Relaxed crystal structures

Y3Ni6Sn5 (Immm), relaxed in r2SCAN:
{"group": "Immm", "cell": {"a": 4.314, "b": 9.609, "c": 12.29}, "sites": [["Y", "2a", 0, 0, 0], ["Y", "4i", 0, 0, 0.3121], ["Ni", "4h", 0, 0.1822, 0.5], ["Ni", "8l", 0, 0.2782, 0.1151], ["Sn", "2d", 0.5, 0, 0.5], ["Sn", "8l", 0, 0.3411, 0.3305]]}

Sc3Ni6Sn5 (Immm), relaxed in r2SCAN:
{"group": "Immm", "cell": {"a": 4.353, "b": 9.385, "c": 11.571}, "sites": [["Sc", "2a", 0, 0, 0], ["Sc", "4i", 0, 0, 0.3048], ["Ni", "4h", 0, 0.1544, 0.5], ["Ni", "8l", 0, 0.2703, 0.1138], ["Sn", "2d", 0.5, 0, 0.5], ["Sn", "8l", 0, 0.3435, 0.3354]]}

Y3Ni6Zn5 (Immm), relaxed in r2SCANh:
{"group": "Immm", "cell": {"a": 4.134, "b": 8.705, "c": 12.067}, "sites": [["Y", "2a", 0, 0, 0], ["Y", "4i", 0, 0, 0.3207], ["Ni", "4h", 0, 0.2133, 0.5], ["Ni", "8l", 0, 0.2734, 0.109], ["Zn", "2d", 0.5, 0, 0.5], ["Zn", "8l", 0, 0.3408, 0.3159]]}

Y3Ni6Pb5 (Immm), relaxed in r2SCAN:
{"group": "Immm", "cell": {"a": 4.377, "b": 10.049, "c": 12.354}, "sites": [["Y", "2a", 0, 0, 0], ["Y", "4i", 0, 0, 0.3142], ["Ni", "4h", 0, 0.1792, 0.5], ["Ni", "8l", 0, 0.2764, 0.1062], ["Pb", "2d", 0.5, 0, 0.5], ["Pb", "8l", 0, 0.3419, 0.3292]]}

Sc3Ni6Pb5 (Immm), relaxed in r2SCAN:
{"group": "Immm", "cell": {"a": 4.467, "b": 9.7, "c": 11.666}, "sites": [["Sc", "2a", 0, 0, 0], ["Sc", "4i", 0, 0, 0.3058], ["Ni", "4h", 0, 0.1489, 0.5], ["Ni", "8l", 0, 0.2661, 0.1084], ["Pb", "2d", 0.5, 0, 0.5], ["Pb", "8l", 0, 0.3428, 0.3349]]}

Y3Ni6Ge5 (Immm), relaxed in r2SCAN:
{"group": "Immm", "cell": {"a": 4.097, "b": 8.88, "c": 11.92}, "sites": [["Y", "2a", 0, 0, 0], ["Y", "4i", 0, 0, 0.3085], ["Ni", "4h", 0, 0.1988, 0.5], ["Ni", "8l", 0, 0.2767, 0.1249], ["Ge", "2d", 0.5, 0, 0.5], ["Ge", "8l", 0, 0.3459, 0.332]]}

Y3Ni6Si5 (Immm), relaxed in r2SCAN:
{"group": "Immm", "cell": {"a": 4.071, "b": 8.327, "c": 12.007}, "sites": [["Y", "2a", 0, 0, 0], ["Y", "4i", 0, 0, 0.3012], ["Ni", "4h", 0, 0.1833, 0.5], ["Ni", "8l", 0, 0.2795, 0.1323], ["Si", "2d", 0.5, 0, 0.5], ["Si", "8l", 0, 0.3501, 0.3412]]}
